Relaxed structures from a DFT study of these cases:
- dimethylbis(methylcyclopentadienyl)hafnium adsorbed on a full inhibitor layer of acetic acid (bound by AcOH + OH* → C2H3O2* + H2O; 6.7 per nm²) on amorphous HfO2 with 6.7 OH per nm²
- the reaction [C2H3O2]* + Hf(MeCp)2Me2 → Me* + [C2H3O2]Hf(MeCp)2Me* (Hf(MeCp)2Me2 = dimethylbis(methylcyclopentadienyl)hafnium) at a full inhibitor layer of acetic acid (bound by AcOH + OH* → C2H3O2* + H2O; 6.7 per nm²) on amorphous HfO2 with 6.7 OH per nm²
- dimethylbis(methylcyclopentadienyl)hafnium adsorbed on a full inhibitor layer of acetic acid (bound by AcOH + OH* → C2H3O2* + H2O; 6.7 per nm²), less one molecule per cell, on amorphous HfO2 with 6.7 OH per nm²
- the reaction O-H* + Hf(MeCp)2Me2 → O-Hf(MeCp)2Me* + CH4 (Hf(MeCp)2Me2 = dimethylbis(methylcyclopentadienyl)hafnium) at a full inhibitor layer of acetic acid (bound by AcOH + OH* → C2H3O2* + H2O; 6.7 per nm²), less one molecule per cell, on amorphous HfO2 with 6.7 OH per nm²
- the reaction [C2H3O2]* + Hf(MeCp)2Me2 → Me* + [C2H3O2]Hf(MeCp)2Me* (Hf(MeCp)2Me2 = dimethylbis(methylcyclopentadienyl)hafnium) at a full inhibitor layer of acetic acid (bound by AcOH + OH* → C2H3O2* + H2O; 6.7 per nm²), less one molecule per cell, on amorphous HfO2 with 6.7 OH per nm²
- the reaction O-H* + Hf(MeCp)2Me2 → O-Hf(MeCp)Me2* + MeCpH (Hf(MeCp)2Me2 = dimethylbis(methylcyclopentadienyl)hafnium) at a full inhibitor layer of acetic acid (bound by AcOH + OH* → C2H3O2* + H2O; 6.7 per nm²), less one molecule per cell, on amorphous HfO2 with 6.7 OH per nm²

They can include metastable forms and reference structures, such as a clean host or a free molecule. Learned potentials proposed many of the starting structures, and made any amorphous part.

A slab (C14H28Hf28O70), relaxed in r2SCAN+rVV10 with the first 49 atoms held:
140
Lattice="11.0452 0 0 -0.3012 10.8186 0 0 0 30" pbc="T T F"
H 3.936 6.808 6
O 4.147 7.473 6.655
H 0.503 1.544 7.021
H 2.618 3.776 7.005
O 1.034 0.885 7.479
O 1.971 3.436 7.627
H 6.892 8.544 7.691
O 1.544 9.102 7.87
O 9.528 8.735 8.066
Hf 3.057 7.979 8.209
H 4.377 10.627 8.22
O 2.018 6.307 8.3
O 4.565 9.685 8.312
O 6.901 8.257 8.61
Hf -0.088 9.996 8.559
O 10.165 4.413 8.75
Hf 2.333 1.742 8.914
O 4.261 1.958 8.916
Hf 1.026 4.792 8.981
H 6.879 6.044 8.958
O 9.872 0.572 9.287
O 6.962 5.309 9.578
O 7.571 2.533 9.751
Hf 8.725 8.243 9.782
O 1.72 0.124 9.932
Hf 5.617 9.168 10.042
O 1.548 3.061 10.13
Hf 8.717 4.309 10.109
O 3.958 7.954 10.117
Hf 5.618 2.347 10.356
O 9.403 6.454 10.389
O 10.53 9.066 10.431
O 5.564 0.263 10.567
Hf 8.797 1.012 10.78
O 7.66 9.826 10.836
O 0.983 5.385 10.872
O 5.046 4.194 10.951
O 6.887 7.56 10.973
O 9.74 2.813 11.216
Hf 6.206 5.764 11.69
O 1.466 8.172 11.661
Hf 0.733 10.249 11.7
Hf -0.152 6.857 11.828
Hf 0.517 3.438 11.92
O 7.726 4.499 11.956
O 4.279 2.079 12.061
O 6.846 1.814 12.203
Hf 3.387 7.977 12.179
O 5.192 9.052 12.168
O 9.976 0.177 12.213
O 1.001 1.496 12.329
O 4.172 6.111 12.334
O 2.8 10.162 12.546
O 10.298 5.014 12.573
Hf 5.198 0.302 12.662
Hf 4.012 4 12.678
O 9.395 8.093 12.784
Hf 7.39 8.68 12.781
O 2.134 3.884 13.327
O 6.76 6.823 13.468
O 6.682 10.455 13.508
Hf 7.349 3.117 13.691
O 5.605 4.132 13.741
O 0.401 9.894 13.685
Hf 10.718 1.048 13.932
O 0.43 6.82 13.898
O 8.774 1.706 14.222
O 10.956 3.096 14.222
O 3.005 8.107 14.229
O 4.301 0.374 14.532
Hf 10.233 5.082 14.543
Hf 2.209 10.049 14.63
O 8.257 4.632 14.792
Hf 10.118 8.604 14.86
O 7.928 8.742 14.871
O 1.556 1.167 15.04
Hf 7.927 0.119 15.221
O 6.48 1.818 15.249
Hf 1.769 3.178 15.257
O 9.626 10.559 15.294
O 3.392 5.53 15.448
Hf 7.41 6.601 15.389
O 9.423 6.73 15.382
Hf 1.852 6.846 15.39
O 0.818 4.999 15.755
O 0.987 8.675 15.761
O 3.778 2.891 16
O 5.664 7.865 16.071
O 5.806 10.073 16.216
Hf 4.895 1.204 16.262
O 6.245 5.203 16.516
O 3.033 10.365 16.683
C 5.676 8.9 16.751
Hf 4.305 4.699 16.938
O 9.695 8.615 17.119
H 6.846 4.744 17.182
O 8.206 0.638 17.289
O 1.073 2.755 17.259
O 7.921 7.262 17.409
O 1.957 7.045 17.572
C 2.812 0.139 17.728
H 0.725 0.183 17.661
C 8.924 7.93 17.823
O 6.189 1.25 18.028
O 2.521 4.193 18.136
H 1.063 9.433 18.078
C 7.412 0.995 18.202
O 3.464 1.088 18.197
C 1.531 3.42 18.228
O 3.971 6.356 18.223
C 5.582 8.878 18.248
C 1.201 10.499 18.249
C 2.836 6.877 18.449
O 5.23 3.795 18.617
O 7.432 4.133 18.592
H 5.53 7.863 18.621
H 6.47 9.376 18.641
H 4.724 9.469 18.574
C 6.369 3.939 19.198
C 9.187 7.859 19.307
H 1.094 10.787 19.294
C 0.821 3.319 19.544
H 0.02 4.065 19.546
H 9.617 6.875 19.52
C 7.985 1.097 19.586
H 0.36 2.339 19.649
H 9.888 8.632 19.616
H 8.707 0.296 19.742
H 8.516 2.049 19.651
C 2.546 7.295 19.858
H 1.605 7.833 19.927
H 8.254 7.927 19.867
H 3.368 7.903 20.239
H 7.202 1.074 20.34
H 1.5 3.526 20.368
H 2.504 6.391 20.469
C 6.324 3.893 20.703
H 5.75 3.026 21.029
H 7.323 3.883 21.133
H 5.79 4.78 21.051

A slab (C28H48Hf29O70), relaxed in r2SCAN+rVV10 with the first 49 atoms held:
175
Lattice="11.0452 0 0 -0.3012 10.8186 0 0 0 32.5" pbc="T T F"
H 3.936 6.808 6
O 4.147 7.473 6.655
H 0.503 1.544 7.021
H 2.618 3.776 7.005
O 1.034 0.885 7.479
O 1.971 3.436 7.627
H 6.892 8.544 7.691
O 1.544 9.102 7.869
O 9.528 8.735 8.066
Hf 3.057 7.979 8.209
H 4.377 10.627 8.22
O 2.018 6.307 8.3
O 4.565 9.685 8.312
O 6.901 8.257 8.61
Hf -0.088 9.996 8.559
O 10.165 4.413 8.75
Hf 2.333 1.742 8.914
O 4.261 1.958 8.916
Hf 1.026 4.792 8.981
H 6.879 6.044 8.958
O 9.872 0.572 9.287
O 6.962 5.309 9.578
O 7.571 2.533 9.751
Hf 8.725 8.243 9.782
O 1.72 0.124 9.932
Hf 5.617 9.168 10.042
O 1.548 3.061 10.13
Hf 8.717 4.309 10.109
O 3.958 7.954 10.117
Hf 5.618 2.347 10.356
O 9.403 6.454 10.389
O 10.53 9.066 10.431
O 5.564 0.263 10.567
Hf 8.797 1.012 10.78
O 7.66 9.826 10.836
O 0.983 5.385 10.872
O 5.046 4.194 10.951
O 6.887 7.56 10.973
O 9.74 2.813 11.216
Hf 6.206 5.764 11.69
O 1.466 8.172 11.661
Hf 0.733 10.249 11.7
Hf -0.152 6.857 11.828
Hf 0.517 3.438 11.92
O 7.726 4.499 11.956
O 4.279 2.079 12.061
O 6.846 1.814 12.203
Hf 3.387 7.977 12.179
O 5.192 9.052 12.168
O 9.971 0.158 12.198
O 0.999 1.492 12.317
O 4.18 6.105 12.361
O 10.296 5.035 12.569
O 2.823 10.166 12.558
Hf 5.184 0.302 12.681
Hf 4.02 3.978 12.676
O 9.402 8.084 12.776
Hf 7.4 8.676 12.766
O 2.149 3.888 13.347
O 6.805 6.805 13.442
O 6.673 10.442 13.51
Hf 7.362 3.125 13.673
O 0.407 9.876 13.675
O 5.589 4.094 13.779
Hf 10.672 1.034 13.905
O 0.428 6.848 13.932
O 10.892 3.099 14.13
O 8.744 1.696 14.237
O 2.995 8.106 14.246
O 4.28 0.518 14.546
Hf 10.256 5.11 14.534
Hf 2.223 10.085 14.632
O 8.26 4.657 14.777
O 7.967 8.732 14.843
Hf 10.145 8.61 14.868
O 1.474 1.112 15.009
Hf 7.889 0.092 15.232
Hf 1.689 3.096 15.217
O 6.51 1.801 15.269
O 9.604 10.562 15.276
Hf 7.442 6.671 15.381
O 9.458 6.733 15.457
Hf 1.847 6.891 15.512
O 0.902 4.967 15.68
O 5.674 7.836 15.779
O 1.038 8.745 15.791
O 3.496 2.951 16.117
O 3.451 5.918 16.219
O 5.718 10.024 16.156
Hf 4.878 1.394 16.31
C 5.419 8.824 16.496
O 6.379 5.327 16.701
O 3 10.605 16.681
H 8.317 2.926 17.007
O 0.58 2.664 17.062
O 9.7 8.717 17.086
C 6.611 4.18 17.162
O 5.619 3.392 17.304
O 8.106 0.437 17.35
O 7.826 7.504 17.389
C 7.963 3.759 17.617
Hf 3.771 4.626 17.609
H 8.668 4.587 17.56
O 1.125 6.951 17.593
H 3.689 8.33 17.619
H 0.685 0.131 17.656
C 2.775 0.277 17.77
C 8.816 8.198 17.797
C 4.737 8.574 17.803
O 6.073 0.94 18.129
H 1.145 9.463 18.099
C 0.942 3.096 18.182
H 5.185 7.686 18.245
C 7.286 0.649 18.293
O 3.387 1.216 18.302
C 1.193 10.537 18.27
O 2 3.771 18.364
H 4.797 9.431 18.473
H 7.872 3.416 18.65
C 1.658 6.719 18.71
O 2.764 6.149 18.875
H 10.352 2.1 19.132
O 4.873 4.871 19.25
C 8.896 8.395 19.286
H 1.042 10.812 19.312
C 0.085 2.818 19.378
H 9.699 9.078 19.547
H 8.843 0.234 19.701
C 7.812 0.571 19.695
H 10.667 3.754 19.703
H 7.949 8.774 19.662
H 6.551 7.226 19.832
H 9.057 7.429 19.768
H 0.49 8.129 19.832
C 0.93 7.145 19.956
H 0.111 6.443 20.134
H 7.747 1.557 20.159
H 0.703 2.465 20.204
H 3.2 2.553 20.156
H 3.97 7.795 20.274
H 6.888 10.723 20.294
H 6.781 2.999 20.736
H 7.708 4.506 20.741
H 1.599 7.124 20.813
C 6.051 7.201 20.788
H 5.228 1.058 20.905
C 4.686 7.48 21.015
C 3.36 3.021 21.114
H 1.895 4.701 21.134
Hf 4.962 4.995 21.174
C 6.944 3.933 21.277
C 2.677 4.151 21.634
C 5.135 1.362 21.949
H 1.542 0.361 21.965
C 6.606 6.748 22.008
C 4.315 2.601 22.058
H 7.628 6.441 22.168
H 7.341 3.683 22.266
H 6.135 1.486 22.368
C 4.406 7.197 22.371
H 4.651 0.542 22.489
H 0.467 1.67 22.511
C 1.174 0.908 22.833
C 3.202 4.411 22.923
H 3.45 7.326 22.857
C 5.594 6.745 22.996
C 4.234 3.483 23.169
H 2.013 1.394 23.327
H 0.681 0.221 23.517
H 2.886 5.197 23.59
H 4.848 3.432 24.057
C 5.769 6.39 24.437
H 6.54 5.628 24.567
H 4.844 6.012 24.874
H 6.072 7.264 25.021

A slab (C27H44Hf29O70), relaxed in r2SCAN+rVV10 with the first 49 atoms held:
170
Lattice="11.0452 0 0 -0.3012 10.8186 0 0 0 32.5" pbc="T T F"
H 3.936 6.808 6
O 4.147 7.473 6.655
H 0.503 1.544 7.021
H 2.618 3.776 7.005
O 1.034 0.885 7.479
O 1.971 3.436 7.627
H 6.892 8.544 7.691
O 1.544 9.102 7.869
O 9.528 8.735 8.066
Hf 3.057 7.979 8.209
H 4.377 10.627 8.22
O 2.018 6.307 8.3
O 4.565 9.685 8.312
O 6.901 8.257 8.61
Hf -0.088 9.996 8.559
O 10.165 4.413 8.75
Hf 2.333 1.742 8.914
O 4.261 1.958 8.916
Hf 1.026 4.792 8.981
H 6.879 6.044 8.958
O 9.872 0.572 9.287
O 6.962 5.309 9.578
O 7.571 2.533 9.751
Hf 8.725 8.243 9.782
O 1.72 0.124 9.932
Hf 5.617 9.168 10.042
O 1.548 3.061 10.13
Hf 8.717 4.309 10.109
O 3.958 7.954 10.117
Hf 5.618 2.347 10.356
O 9.403 6.454 10.389
O 10.53 9.066 10.431
O 5.564 0.263 10.567
Hf 8.797 1.012 10.78
O 7.66 9.826 10.836
O 0.983 5.385 10.872
O 5.046 4.194 10.951
O 6.887 7.56 10.973
O 9.74 2.813 11.216
Hf 6.206 5.764 11.69
O 1.466 8.172 11.661
Hf 0.733 10.249 11.7
Hf -0.152 6.857 11.828
Hf 0.517 3.438 11.92
O 7.726 4.499 11.956
O 4.279 2.079 12.061
O 6.846 1.814 12.203
Hf 3.387 7.977 12.179
O 5.192 9.052 12.168
O 9.966 0.161 12.203
O 0.996 1.49 12.317
O 4.179 6.106 12.362
O 10.296 5.034 12.567
O 2.821 10.169 12.558
Hf 5.184 0.301 12.68
Hf 4.022 3.978 12.676
O 9.4 8.086 12.775
Hf 7.398 8.678 12.769
O 2.149 3.888 13.339
O 6.803 6.805 13.438
O 6.671 10.446 13.518
Hf 7.364 3.126 13.671
O 0.404 9.878 13.677
O 5.596 4.101 13.771
Hf 10.67 1.035 13.91
O 0.429 6.849 13.925
O 10.898 3.096 14.132
O 8.74 1.698 14.249
O 2.993 8.111 14.243
O 4.283 0.515 14.545
Hf 10.263 5.107 14.531
Hf 2.222 10.088 14.635
O 8.265 4.656 14.767
O 7.962 8.726 14.845
Hf 10.137 8.61 14.864
O 1.483 1.113 15.01
Hf 7.88 0.092 15.246
Hf 1.707 3.099 15.217
O 6.508 1.811 15.291
O 9.595 10.562 15.281
Hf 7.441 6.652 15.373
O 9.459 6.73 15.443
Hf 1.837 6.902 15.503
O 0.916 4.962 15.666
O 5.68 7.809 15.795
O 1.033 8.748 15.796
O 3.541 2.993 16.072
O 3.45 5.959 16.225
O 5.732 9.999 16.161
Hf 4.856 1.406 16.305
C 5.432 8.802 16.51
O 6.324 5.27 16.642
O 3.01 10.591 16.684
H 8.343 2.987 16.895
O 0.605 2.653 17.064
O 9.678 8.713 17.075
C 6.598 4.159 17.17
O 8.094 0.451 17.385
O 5.625 3.374 17.426
O 7.839 7.447 17.386
H 8.652 4.633 17.509
O 1.032 6.886 17.548
C 7.983 3.776 17.558
Hf 3.815 4.702 17.62
H 3.724 8.265 17.649
H 0.408 10.79 17.721
C 2.792 0.252 17.783
C 8.799 8.187 17.785
C 4.762 8.557 17.825
O 6.031 0.915 18.117
C 1.009 3.062 18.179
H 1.271 9.374 18.213
C 7.252 0.685 18.302
O 3.372 1.225 18.288
O 2.077 3.727 18.333
H 5.243 7.693 18.284
C 1.255 10.457 18.332
H 4.79 9.428 18.476
H 7.958 3.387 18.575
C 1.479 6.529 18.667
O 2.648 6.11 18.871
H 10.467 2.033 19.167
O 4.955 5.146 19.193
C 8.828 8.47 19.262
C 0.182 2.776 19.395
H 1.113 10.764 19.367
H 9.724 9.019 19.539
H 7.95 9.06 19.516
H 10.602 6.342 19.589
C 7.743 0.729 19.722
H 10.737 3.702 19.71
H 8.78 0.417 19.797
H 8.753 7.539 19.822
C 0.57 6.634 19.861
H 7.643 1.752 20.09
H 0.818 2.449 20.218
H 3.007 3.113 20.235
H 0.534 7.674 20.195
H 3.715 7.699 20.218
H 6.377 7.929 20.177
H 7.897 5.481 20.328
H 7.107 0.109 20.358
H 5.397 2.011 20.425
H 7.626 3.756 20.582
H 0.946 6.018 20.676
C 7.449 4.747 21.011
C 4.379 7.515 21.046
C 5.785 7.629 21.025
C 3.652 3.182 21.094
Hf 5.224 5.155 21.108
C 4.931 2.604 21.197
H 7.999 4.786 21.955
H 8.423 7.085 22.002
H 7.533 2.315 22.336
C 3.401 3.912 22.277
C 4.005 7.006 22.308
C 6.292 7.231 22.291
C 5.474 2.936 22.468
H 2.496 4.449 22.514
H 2.997 6.815 22.641
C 7.698 7.35 22.772
C 6.737 2.42 23.071
C 4.524 3.745 23.128
C 5.187 6.838 23.074
H 7.905 8.38 23.079
H 6.565 1.436 23.516
H 7.876 6.707 23.635
H 7.098 3.08 23.861
H 4.637 4.15 24.122
H 5.241 6.49 24.095

A slab (C28H48Hf29O70), relaxed in r2SCAN+rVV10 with the first 49 atoms held:
175
Lattice="11.0452 0 0 -0.3012 10.8186 0 0 0 32.5" pbc="T T F"
H 3.936 6.808 6
O 4.147 7.473 6.655
H 0.503 1.544 7.021
H 2.618 3.776 7.005
O 1.034 0.885 7.479
O 1.971 3.436 7.627
H 6.892 8.544 7.691
O 1.544 9.102 7.869
O 9.528 8.735 8.066
Hf 3.057 7.979 8.209
H 4.377 10.627 8.22
O 2.018 6.307 8.3
O 4.565 9.685 8.312
O 6.901 8.257 8.61
Hf -0.088 9.996 8.559
O 10.165 4.413 8.75
Hf 2.333 1.742 8.914
O 4.261 1.958 8.916
Hf 1.026 4.792 8.981
H 6.879 6.044 8.958
O 9.872 0.572 9.287
O 6.962 5.309 9.578
O 7.571 2.533 9.751
Hf 8.725 8.243 9.782
O 1.72 0.124 9.932
Hf 5.617 9.168 10.042
O 1.548 3.061 10.13
Hf 8.717 4.309 10.109
O 3.958 7.954 10.117
Hf 5.618 2.347 10.356
O 9.403 6.454 10.389
O 10.53 9.066 10.431
O 5.564 0.263 10.567
Hf 8.797 1.012 10.78
O 7.66 9.826 10.836
O 0.983 5.385 10.872
O 5.046 4.194 10.951
O 6.887 7.56 10.973
O 9.74 2.813 11.216
Hf 6.206 5.764 11.69
O 1.466 8.172 11.661
Hf 0.733 10.249 11.7
Hf -0.152 6.857 11.828
Hf 0.517 3.438 11.92
O 7.726 4.499 11.956
O 4.279 2.079 12.061
O 6.846 1.814 12.203
Hf 3.387 7.977 12.179
O 5.192 9.052 12.168
O 9.966 0.155 12.2
O 0.997 1.49 12.316
O 4.182 6.102 12.358
O 10.291 5.036 12.568
O 2.82 10.156 12.556
Hf 5.196 0.302 12.675
Hf 4.018 3.979 12.674
O 9.399 8.078 12.775
Hf 7.404 8.674 12.767
O 2.145 3.893 13.345
O 6.798 6.812 13.46
O 6.681 10.442 13.515
Hf 7.36 3.13 13.678
O 0.405 9.872 13.675
O 5.579 4.083 13.788
Hf 10.664 1.029 13.903
O 0.426 6.843 13.937
O 10.878 3.1 14.115
O 8.74 1.7 14.248
O 3.014 8.083 14.243
O 4.273 0.51 14.527
Hf 10.236 5.122 14.534
Hf 2.224 10.065 14.626
O 8.239 4.666 14.791
O 7.968 8.74 14.846
Hf 10.17 8.603 14.875
O 1.475 1.105 14.996
Hf 7.884 0.097 15.242
Hf 1.654 3.094 15.195
O 6.504 1.79 15.251
O 9.598 10.563 15.275
Hf 7.441 6.728 15.409
O 9.453 6.74 15.478
Hf 1.889 6.854 15.516
O 0.877 4.967 15.685
O 5.658 7.857 15.838
O 1.062 8.714 15.776
O 3.438 2.921 16.134
O 3.455 5.815 16.216
O 5.713 10.049 16.163
Hf 4.853 1.392 16.274
C 5.426 8.859 16.544
O 3.013 10.574 16.666
O 6.516 5.473 16.882
O 0.485 2.622 17
H 8.247 2.858 16.972
O 5.608 3.519 17.122
O 9.799 8.747 17.055
C 6.645 4.251 17.152
O 8.068 0.427 17.411
O 7.846 7.694 17.395
C 7.949 3.695 17.602
Hf 3.686 4.484 17.631
H 8.716 4.467 17.591
O 1.35 6.969 17.633
H 0.655 0.117 17.652
C 2.745 0.275 17.725
H 3.79 8.244 17.734
C 8.861 8.358 17.782
C 4.793 8.643 17.882
H 1.137 9.437 18.023
O 6.018 1.039 18.064
C 0.821 3.053 18.125
O 3.307 1.259 18.223
C 1.181 10.504 18.228
C 7.215 0.717 18.3
O 1.821 3.812 18.316
H 5.363 7.864 18.391
H 4.747 9.551 18.479
H 7.809 3.325 18.621
C 1.924 6.79 18.74
O 2.982 6.12 18.907
H 10.24 2.007 19.03
C 8.95 8.687 19.243
C 0.017 2.656 19.322
H 1.054 10.737 19.285
O 4.557 4.068 19.418
H 7.25 6.661 19.352
H 9.637 9.516 19.399
C 7.62 0.71 19.742
H 0.473 8.053 19.688
H 7.97 8.917 19.65
H 10.683 3.547 19.825
H 9.318 7.81 19.781
H 8.682 0.534 19.869
H 0.674 2.146 20.029
C 1.311 7.422 19.958
H 9.124 4.877 20.054
H 7.324 1.652 20.202
H 6.495 5.385 20.259
C 7.266 6.165 20.333
H 6.755 10.755 20.269
H 4.727 0.788 20.373
H 2.067 8.004 20.488
H 0.972 6.638 20.639
C 8.605 5.599 20.667
H 5.74 8.689 20.73
H 3.053 0.876 20.896
C 4.068 1.198 21.147
Hf 4.402 3.4 21.205
H 1.412 4.184 21.182
H 7.255 3.27 21.306
H 4.859 7.36 21.435
H 3.172 6.165 21.463
C 6.985 7.104 21.466
C 5.769 7.955 21.543
C 9.025 6.117 21.841
C 2.187 4.231 21.932
H 4.332 0.746 22.111
C 6.465 3.387 22.055
C 3.11 5.295 22.095
H 1.156 1.651 22.286
C 8.021 7.048 22.335
H 9.951 5.881 22.351
H 5.717 8.5 22.487
H 6.512 2.511 22.718
H 6.752 4.255 22.655
C 2.459 3.242 22.914
C 1.66 2.011 23.184
C 3.973 4.956 23.159
H 8.103 7.615 23.254
H 4.81 5.541 23.508
H 2.285 1.201 23.561
C 3.574 3.694 23.656
H 0.888 2.213 23.932
H 4.057 3.149 24.455

A slab (C22H40Hf29O70), relaxed in r2SCAN+rVV10 with the first 49 atoms held:
161
Lattice="11.0452 0 0 -0.3012 10.8186 0 0 0 32.5" pbc="T T F"
H 3.936 6.808 6
O 4.147 7.473 6.655
H 0.503 1.544 7.021
H 2.618 3.776 7.005
O 1.034 0.885 7.479
O 1.971 3.436 7.627
H 6.892 8.544 7.691
O 1.544 9.102 7.869
O 9.528 8.735 8.066
Hf 3.057 7.979 8.209
H 4.377 10.627 8.22
O 2.018 6.307 8.3
O 4.565 9.685 8.312
O 6.901 8.257 8.61
Hf -0.088 9.996 8.559
O 10.165 4.413 8.75
Hf 2.333 1.742 8.914
O 4.261 1.958 8.916
Hf 1.026 4.792 8.981
H 6.879 6.044 8.958
O 9.872 0.572 9.287
O 6.962 5.309 9.578
O 7.571 2.533 9.751
Hf 8.725 8.243 9.782
O 1.72 0.124 9.932
Hf 5.617 9.168 10.042
O 1.548 3.061 10.13
Hf 8.717 4.309 10.109
O 3.958 7.954 10.117
Hf 5.618 2.347 10.356
O 9.403 6.454 10.389
O 10.53 9.066 10.431
O 5.564 0.263 10.567
Hf 8.797 1.012 10.78
O 7.66 9.826 10.836
O 0.983 5.385 10.872
O 5.046 4.194 10.951
O 6.887 7.56 10.973
O 9.74 2.813 11.216
Hf 6.206 5.764 11.69
O 1.466 8.172 11.661
Hf 0.733 10.249 11.7
Hf -0.152 6.857 11.828
Hf 0.517 3.438 11.92
O 7.726 4.499 11.956
O 4.279 2.079 12.061
O 6.846 1.814 12.203
Hf 3.387 7.977 12.179
O 5.192 9.052 12.168
O 9.964 0.168 12.209
O 0.996 1.493 12.329
O 4.174 6.107 12.36
O 10.297 5.027 12.563
O 2.816 10.172 12.552
Hf 5.184 0.302 12.677
Hf 4.019 3.979 12.679
O 9.401 8.09 12.78
Hf 7.397 8.682 12.769
O 2.147 3.892 13.35
O 6.794 6.811 13.436
O 6.676 10.45 13.515
Hf 7.365 3.123 13.664
O 0.398 9.888 13.679
O 5.607 4.113 13.754
Hf 10.674 1.038 13.923
O 0.436 6.839 13.912
O 10.907 3.096 14.164
O 2.986 8.126 14.239
O 8.741 1.699 14.261
O 4.273 0.514 14.536
Hf 10.274 5.103 14.526
Hf 2.217 10.085 14.629
O 8.277 4.655 14.747
Hf 10.126 8.611 14.868
O 7.95 8.718 14.853
O 1.476 1.124 15.047
Hf 7.875 0.089 15.252
O 6.499 1.81 15.292
Hf 1.725 3.111 15.251
O 9.59 10.558 15.294
Hf 7.444 6.626 15.359
O 9.463 6.727 15.428
Hf 1.83 6.903 15.487
O 0.91 4.97 15.685
O 1.006 8.742 15.785
O 5.691 7.763 15.871
O 3.604 3.032 16.023
O 3.478 5.966 16.117
O 5.738 9.969 16.128
Hf 4.84 1.394 16.294
O 6.292 5.141 16.521
C 5.463 8.791 16.546
O 3.02 10.53 16.664
H 8.409 2.999 16.819
C 6.625 4.086 17.136
O 9.627 8.686 17.116
O 0.872 2.729 17.227
O 8.077 0.464 17.391
H 8.665 4.645 17.45
O 7.844 7.331 17.385
O 5.68 3.313 17.503
C 8.03 3.762 17.501
Hf 3.981 4.8 17.533
O 1.177 6.919 17.563
H 0.694 0.026 17.723
C 2.781 0.205 17.748
C 8.745 8.135 17.804
H 3.849 8.189 17.776
C 4.85 8.605 17.898
O 5.992 0.86 18.094
H 1.197 9.355 18.094
O 3.353 1.187 18.244
C 7.219 0.686 18.298
C 1.347 3.092 18.33
C 1.235 10.425 18.287
H 5.427 7.834 18.415
H 8.044 3.354 18.51
O 2.411 3.768 18.452
H 4.803 9.529 18.468
C 1.705 6.697 18.685
O 2.85 6.203 18.852
O 5.248 5.406 18.98
C 8.678 8.445 19.277
H 1.127 10.672 19.342
H 10.897 1.991 19.393
H 7.664 8.767 19.521
H 9.392 9.219 19.548
C 0.611 2.745 19.587
C 7.684 0.778 19.724
H 0.224 7.869 19.692
H 8.746 0.57 19.814
H 8.395 5.362 19.829
C 0.905 7.051 19.907
H 8.867 7.537 19.852
H 0.122 3.648 19.963
H 7.459 1.779 20.099
H 0.305 6.181 20.19
H 7.104 0.091 20.343
H 1.318 2.411 20.345
H 5.232 2.53 20.351
H 1.56 7.296 20.742
H 4.111 7.852 20.668
C 7.979 5.037 20.789
Hf 5.735 5.237 20.799
H 8.227 3.97 20.897
C 5.031 3.17 21.22
H 3.949 3.121 21.39
C 4.53 7.297 21.494
H 8.517 5.564 21.582
H 6.586 8.135 21.694
H 2.913 5.84 21.978
C 5.834 7.43 22.021
H 5.512 2.715 22.094
C 3.901 6.23 22.179
C 5.993 6.466 23.047
C 4.797 5.723 23.158
H 6.887 6.308 23.633
H 3.806 3.916 23.758
C 4.5 4.655 24.158
H 5.407 4.132 24.466
H 4.047 5.085 25.056
